Relaxed point defects in InGa7Sb8 (F-43m)

Each is one defect in a periodic cell, named by the atoms that it adds and removes. Nearby atoms may have rearranged, and its site needn't be the most stable one. Unless it was free, the lattice is the bulk crystal's, which may come from another functional.

One interstitial Ni atom (Ga56In8NiSb64, charge +2), loosely relaxed in r2SCAN+rVV10:
129
Lattice="-12.3171 0 12.3171 0 12.3171 12.3171 -12.3171 12.3171 0" pbc="T T T"
In -6.155 6.147 0.007
Sb -1.589 1.587 1.588
Sb -4.559 4.561 1.591
Sb -7.751 7.75 1.594
Sb -10.722 10.727 1.593
Sb -4.562 1.587 4.561
Sb -7.687 4.613 4.615
Sb -1.589 4.563 4.56
Sb -10.721 7.75 4.554
Sb -4.613 7.69 4.612
Sb -7.737 10.735 4.554
Sb -13.854 10.769 4.619
Sb -10.774 13.854 4.608
Ga -12.306 12.304 6.146
Ga -9.252 15.395 6.147
In -12.313 6.189 6.205
Ga -6.153 6.151 6.153
Ga -9.227 9.225 6.157
In -6.194 12.312 6.201
Ga -15.39 15.383 6.156
In -12.322 18.464 6.157
Sb -10.718 4.559 7.74
Sb -4.615 4.612 7.687
Sb -7.69 7.692 7.689
Sb -16.889 10.721 7.748
Sb -4.553 10.73 7.74
Sb -10.767 10.772 7.682
Sb -13.845 13.843 7.678
Sb -7.75 1.592 7.752
Sb -13.925 7.77 7.761
Sb -1.593 7.751 7.751
Sb -7.757 13.945 7.757
Sb -10.728 16.888 7.751
Ga -15.395 6.147 9.25
Ga -9.229 6.147 9.229
Ga -12.298 9.23 9.237
Ga -6.158 9.225 9.227
Ga -15.385 12.301 9.216
Ga -9.229 12.294 9.229
Ga -18.463 15.385 9.233
Ga -12.313 15.373 9.221
Ga -15.396 18.453 9.232
Ga -9.246 18.473 9.246
Ga -12.317 21.544 9.243
Ga -6.147 15.394 9.251
Sb -10.721 1.598 10.721
Sb -7.738 4.562 10.719
Sb -16.885 7.75 10.726
Sb -4.557 7.749 10.718
Sb -13.898 10.721 10.713
Sb -1.59 10.728 10.722
Sb -10.714 13.904 10.712
Sb -7.746 16.891 10.727
Sb -13.85 4.612 10.771
Sb -10.768 7.683 10.767
Sb -20.019 10.779 10.787
Sb -7.685 10.771 10.767
Sb -16.931 13.826 10.75
Sb -4.607 13.852 10.772
Sb -13.842 16.924 10.757
Sb -10.787 20.01 10.787
Ga -12.307 6.142 12.307
In -6.2 6.192 12.314
Ga -15.384 9.219 12.309
Ga -9.237 9.229 12.299
Ga -18.465 12.308 12.319
In -12.302 12.295 12.304
Ga -6.148 12.305 12.304
Ga -15.37 15.343 12.265
Ga -21.543 15.387 12.323
Ga -9.221 15.375 12.309
Ga -12.317 18.441 12.319
Ga -15.393 21.538 12.324
Ga -9.243 21.544 12.318
In -12.311 24.624 12.315
Sb -10.771 4.612 13.85
Sb -13.843 7.686 13.841
Sb -16.927 10.758 13.839
Sb -4.616 10.771 13.846
Sb -7.68 13.844 13.843
Sb -16.858 16.872 13.813
Sb -10.757 16.921 13.843
Sb -7.761 7.769 13.926
Sb -10.713 10.719 13.901
Sb -19.976 13.876 13.861
Sb -13.892 13.903 13.894
Sb -13.86 19.983 13.857
Ga -9.25 6.148 15.396
Ga -15.387 6.155 15.387
Ga -18.464 9.226 15.394
Ga -12.31 9.218 15.382
Ga -21.542 12.324 15.392
Ga -15.359 12.261 15.362
Ga -9.214 12.301 15.385
Ga -12.263 15.341 15.374
Ga -24.629 15.388 15.39
Ga -18.476 15.416 15.436
Ga -6.158 15.383 15.391
Ga -15.416 18.473 15.419
Ga -9.233 18.452 15.396
Ga -12.33 21.538 15.396
Ga -18.465 21.556 15.398
Ga -15.394 24.613 15.392
Ni -16.193 16.232 16.186
Sb -10.729 7.75 16.886
Sb -7.745 10.721 16.888
Sb -13.836 10.758 16.929
Sb -16.855 13.847 16.854
Sb -10.748 13.826 16.934
Sb -13.812 16.873 16.858
Sb -20.027 16.958 16.946
Sb -16.948 20.023 16.947
Ga -15.392 9.225 18.463
Ga -9.246 9.236 18.482
Ga -12.319 12.311 18.467
Ga -15.435 15.418 18.475
Ga -9.23 15.385 18.463
Ga -18.49 18.483 18.489
Ga -15.403 21.554 18.468
In -18.473 24.627 18.475
Sb -10.788 10.779 20.018
Sb -13.865 13.876 19.976
Sb -16.945 16.957 20.025
Sb -20.028 20.026 20.026
Ga -15.389 12.322 21.542
Ga -12.325 15.385 21.542
Ga -18.484 21.552 21.563
Ga -21.557 24.62 21.557
Ga -15.39 15.387 24.628

One interstitial Fe atom (FeGa28In4Sb32, charge +2, atomic moments summing to 3.6 μB), relaxed in r2SCAN+rVV10:
65
Lattice="0 12.3171 0 -12.3171 0 0 0 0 12.3171" pbc="T T T"
Ga -6.156 -0.001 0.016
Ga -9.244 3.075 0.012
Ga -0.005 6.161 0.017
Sb -7.727 1.513 1.539
Sb -10.804 4.593 1.538
Sb -1.561 7.697 1.533
Sb -4.617 10.762 1.532
Sb -1.596 1.577 1.589
Sb -4.571 4.482 1.586
Sb -7.821 7.75 1.592
Sb -10.733 10.712 1.59
Fe -6.03 6.283 2.955
Ga -6.183 3.001 3.093
Ga -0.019 3.066 3.083
Ga -9.315 6.141 3.088
Ga -3.086 6.164 3.077
Ga -6.144 9.241 3.084
Ga -0.009 9.218 3.066
Ga -9.249 12.294 3.085
Ga -3.099 12.314 3.067
Sb -10.781 1.534 4.609
Sb -4.555 1.584 4.584
Sb -7.682 4.64 4.603
Sb -1.62 4.556 4.566
Sb -10.734 7.765 4.582
Sb -7.755 10.703 4.571
Sb -1.507 10.813 4.58
Sb -4.603 7.713 4.716
In -0.007 6.152 6.14
In -6.159 12.309 6.148
Ga -12.305 0.012 6.167
Ga -9.254 3.058 6.165
Ga -3.078 3.075 6.177
Ga -6.169 6.152 6.236
Ga -9.24 9.241 6.175
Ga -2.97 9.347 6.209
Sb -1.539 1.535 7.698
Sb -7.745 1.585 7.742
Sb -10.73 4.568 7.738
Sb -4.624 4.594 7.718
Sb -7.726 7.695 7.72
Sb -10.781 10.778 7.697
Sb -1.582 7.737 7.753
Sb -4.576 10.732 7.759
Ga -9.246 0.005 9.222
Ga -3.064 0.002 9.238
Ga -12.312 3.074 9.22
Ga -6.169 3.065 9.25
Ga -9.25 6.141 9.247
Ga -3.094 6.16 9.226
Ga -12.307 9.244 9.233
Ga -6.161 9.225 9.229
Sb -10.713 1.606 10.712
Sb -7.761 4.553 10.74
Sb -1.514 4.652 10.744
Sb -4.542 7.777 10.721
Sb -1.575 10.732 10.718
Sb -7.669 10.805 10.748
Sb -4.629 1.524 10.774
Sb -10.791 7.68 10.774
Ga -2.993 3.038 12.216
Ga -9.274 9.311 12.217
In -12.295 0.014 12.294
In -6.139 6.174 12.268
Ga -3.056 9.261 12.311

One interstitial Fe atom (FeGa28In4Sb32, charge +4, atomic moments summing to 2.4 μB), relaxed in r2SCAN+rVV10:
65
Lattice="0 12.3171 0 -12.3171 0 0 0 0 12.3171" pbc="T T T"
Ga -9.242 3.072 0.016
Ga -0.003 6.159 0.017
Ga -6.156 12.311 0.017
Sb -7.725 1.508 1.538
Sb -10.807 4.589 1.538
Sb -1.56 7.697 1.53
Sb -4.619 10.754 1.53
Sb -1.606 1.579 1.601
Sb -4.581 4.475 1.599
Sb -7.843 7.735 1.597
Sb -10.738 10.711 1.6
Fe -5.973 6.346 2.908
Ga -6.185 2.991 3.1
Ga -0.009 3.069 3.083
Ga -9.326 6.131 3.099
Ga -3.084 6.182 3.07
Ga -6.134 9.229 3.069
Ga -0.009 9.217 3.066
Ga -9.246 12.307 3.084
Ga -3.098 12.305 3.066
Sb -10.776 1.539 4.619
Sb -4.557 1.569 4.588
Sb -7.67 4.647 4.593
Sb -1.632 4.552 4.564
Sb -10.745 7.758 4.588
Sb -7.763 10.682 4.563
Sb -1.503 10.811 4.582
Sb -4.612 7.704 4.738
Ga -9.233 3.084 6.146
In -0.011 6.149 6.145
In -6.167 12.304 6.144
Ga -12.299 0.017 6.164
Ga -3.082 3.075 6.175
Ga -6.176 6.14 6.245
Ga -9.24 9.233 6.175
Ga -2.967 9.35 6.202
Sb -1.537 1.537 7.693
Sb -7.754 1.589 7.744
Sb -10.727 4.562 7.745
Sb -4.626 4.587 7.723
Sb -7.729 7.689 7.723
Sb -10.778 10.778 7.692
Sb -1.59 7.736 7.765
Sb -4.58 10.727 7.765
Ga -9.243 0.007 9.218
Ga -3.064 0.022 9.231
Ga -12.309 3.073 9.219
Ga -3.095 6.156 9.226
Ga -6.161 9.221 9.226
Ga -12.294 9.253 9.231
Ga -6.16 3.064 9.25
Ga -9.252 6.155 9.252
Sb -10.715 1.6 10.716
Sb -7.77 4.544 10.741
Sb -1.51 4.651 10.743
Sb -4.542 7.774 10.722
Sb -1.585 10.731 10.712
Sb -7.664 10.806 10.743
Sb -4.636 1.52 10.786
Sb -10.796 7.681 10.785
Ga -2.989 3.047 12.211
Ga -9.27 9.329 12.21
In -12.299 0.019 12.296
In -6.141 6.175 12.261
Ga -3.053 9.263 12.307

One interstitial Fe atom (FeGa28In4Sb32, atomic moments summing to 2.1 μB), loosely relaxed in r2SCAN+rVV10:
65
Lattice="0 12.3171 0 -12.3171 0 0 0 0 12.3171" pbc="T T T"
Ga -6.188 0.036 0.038
Ga -0.045 6.145 0.041
Ga -9.142 9.121 0.024
Ga -2.978 2.931 0.105
Ga -9.282 3.119 0.085
Ga -3.102 9.303 0.094
Sb -1.202 1.206 1.198
Sb -7.747 1.568 1.589
Sb -10.854 4.629 1.621
Sb -7.617 7.6 1.551
Sb -1.59 7.709 1.582
Sb -10.633 10.604 1.641
Sb -4.639 10.861 1.603
Sb -4.51 4.501 1.782
Fe -2.636 2.617 2.636
Ga -2.973 0.142 2.971
Ga -0.107 2.93 2.976
Ga -9.299 0.043 3.113
Ga -9.294 6.246 3.078
Ga -6.223 9.266 3.054
Ga -0.1 9.296 3.097
Ga -6.363 3.204 3.171
Ga -3.195 6.315 3.192
Sb -4.504 1.888 4.503
Sb -1.78 4.505 4.507
Sb -10.843 1.583 4.644
Sb -10.758 7.854 4.559
Sb -7.788 10.756 4.558
Sb -1.604 10.859 4.633
Sb -7.847 4.733 4.708
Sb -4.711 7.839 4.708
In -12.248 6.002 5.971
In -5.95 12.301 5.951
Ga -0.041 0.034 6.184
Ga -9.26 3.055 6.218
Ga -6.209 6.218 6.205
Ga -9.268 9.303 6.205
Ga -3.057 9.267 6.218
Ga -3.173 3.211 6.358
Sb -7.616 1.533 7.613
Sb -1.554 7.603 7.616
Sb -1.594 1.569 7.739
Sb -7.75 7.746 7.743
Sb -10.82 10.821 7.734
Sb -10.75 4.55 7.795
Sb -4.714 4.733 7.845
Sb -4.559 10.754 7.788
Ga -0.026 9.123 9.139
Ga -9.163 0.056 9.16
Ga -3.113 0.044 9.294
Ga -6.221 3.053 9.258
Ga -0.091 3.118 9.276
Ga -9.273 6.187 9.271
Ga -3.083 6.246 9.29
Ga -6.211 9.3 9.262
Sb -10.643 1.687 10.637
Sb -1.639 10.609 10.631
Sb -7.795 4.55 10.748
Sb -4.646 1.583 10.84
Sb -1.625 4.63 10.85
Sb -10.82 7.69 10.817
Sb -4.562 7.857 10.754
Sb -7.737 10.819 10.817
In -11.886 11.903 11.889
In -5.968 6.001 12.246

One interstitial Fe atom (FeGa28In4Sb32, charge +1, atomic moments summing to 2.8 μB), loosely relaxed in r2SCAN+rVV10:
65
Lattice="0 12.3171 0 -12.3171 0 0 0 0 12.3171" pbc="T T T"
In -6.034 6.085 0.071
Sb -1.54 1.524 1.398
Sb -7.765 1.555 1.488
Sb -10.822 4.65 1.507
Sb -1.578 7.731 1.49
Sb -4.661 10.809 1.507
Sb -7.708 7.705 1.565
Sb -4.465 4.467 1.69
Sb -10.641 10.646 1.657
Ga -3.113 0.014 3.039
Ga -6.303 3.113 3.045
Ga -0.024 3.106 3.049
Ga -9.283 6.193 3.043
Ga -6.192 9.267 3.049
Ga -9.232 0.033 3.1
Ga -3.077 6.251 3.097
Ga -0.078 9.259 3.055
Fe -2.518 2.496 3.658
Sb -10.755 7.798 4.522
Sb -10.821 1.556 4.6
Sb -4.785 1.582 4.576
Sb -7.767 4.669 4.602
Sb -1.538 4.756 4.632
Sb -4.665 7.742 4.601
Sb -7.745 10.751 4.575
Sb -1.577 10.812 4.602
Ga -0.02 0.01 6.143
Ga -9.233 3.056 6.123
Ga -3.111 3.117 6.142
Ga -6.193 6.188 6.126
Ga -3.061 9.212 6.128
Ga -9.265 9.267 6.131
In -12.125 6.191 6.281
In -6.128 12.182 6.286
Sb -7.743 1.58 7.719
Sb -1.576 1.551 7.661
Sb -4.66 4.649 7.665
Sb -7.732 7.713 7.673
Sb -1.577 7.736 7.727
Sb -10.8 10.797 7.677
Sb -10.643 4.499 7.827
Sb -4.489 10.642 7.83
Ga -9.264 0.026 9.206
Ga -6.193 3.107 9.204
Ga -0.078 3.098 9.213
Ga -3.116 6.188 9.201
Ga -0.021 9.257 9.212
Ga -3.061 0.027 9.26
Ga -9.199 6.178 9.279
Ga -6.214 9.222 9.251
Sb -10.755 1.634 10.677
Sb -4.665 1.554 10.729
Sb -1.579 4.666 10.74
Sb -4.594 7.75 10.725
Sb -1.577 10.742 10.735
Sb -7.708 4.591 10.768
Sb -10.793 7.716 10.757
Sb -7.732 10.801 10.761
Ga -3.08 3.06 12.22
Ga -6.193 0.03 12.285
Ga -9.282 3.114 12.281
Ga -0.031 6.188 12.284
Ga -9.199 9.193 12.294
Ga -3.115 9.272 12.287
In -12.127 12.189 12.28

One interstitial Fe atom (FeGa28In4Sb32, charge +3, atomic moments summing to 3 μB), relaxed in r2SCAN+rVV10:
65
Lattice="0 12.3171 0 -12.3171 0 0 0 0 12.3171" pbc="T T T"
Ga -6.154 0.002 0.015
Ga -9.245 3.072 0.016
Ga -12.314 6.162 0.015
Sb -7.725 1.512 1.534
Sb -10.804 4.591 1.535
Sb -1.554 7.697 1.528
Sb -4.617 10.762 1.527
Sb -1.6 1.575 1.588
Sb -4.572 4.489 1.591
Sb -7.824 7.742 1.593
Sb -10.74 10.714 1.588
Fe -6.041 6.27 2.957
Ga -6.179 3.005 3.093
Ga -0.007 3.069 3.085
Ga -9.312 6.137 3.093
Ga -3.067 6.182 3.085
Ga -0.002 9.222 3.071
Ga -6.134 9.252 3.085
Ga -9.248 12.31 3.085
Ga -3.094 12.314 3.071
Sb -10.781 1.535 4.612
Sb -4.559 1.578 4.58
Sb -1.625 4.547 4.56
Sb -7.681 4.635 4.604
Sb -10.738 7.757 4.58
Sb -7.77 10.692 4.561
Sb -1.51 10.806 4.58
Sb -4.605 7.712 4.71
In -0.006 6.152 6.144
In -6.164 12.31 6.144
Ga -12.303 0.013 6.166
Ga -9.249 3.067 6.173
Ga -3.08 3.075 6.178
Ga -6.161 6.155 6.234
Ga -9.24 9.236 6.178
Ga -2.967 9.35 6.217
Sb -1.539 1.535 7.691
Sb -7.75 1.581 7.741
Sb -10.734 4.566 7.74
Sb -4.625 4.592 7.714
Sb -7.723 7.69 7.715
Sb -10.781 10.776 7.69
Sb -1.587 7.732 7.754
Sb -4.584 10.73 7.755
Ga -9.242 0.005 9.224
Ga -3.065 0.019 9.236
Ga -12.311 3.074 9.224
Ga -3.092 6.159 9.23
Ga -6.157 9.225 9.231
Ga -12.297 9.25 9.235
Ga -6.161 3.069 9.25
Ga -9.247 6.155 9.25
Sb -10.719 1.597 10.71
Sb -7.773 4.543 10.732
Sb -1.515 4.649 10.743
Sb -4.546 7.769 10.722
Sb -1.591 10.723 10.706
Sb -7.667 10.801 10.745
Sb -4.632 1.526 10.777
Sb -10.79 7.683 10.777
Ga -2.991 3.049 12.225
Ga -9.266 9.322 12.226
In -12.301 0.013 12.293
In -6.145 6.17 12.269
Ga -3.057 9.258 12.315
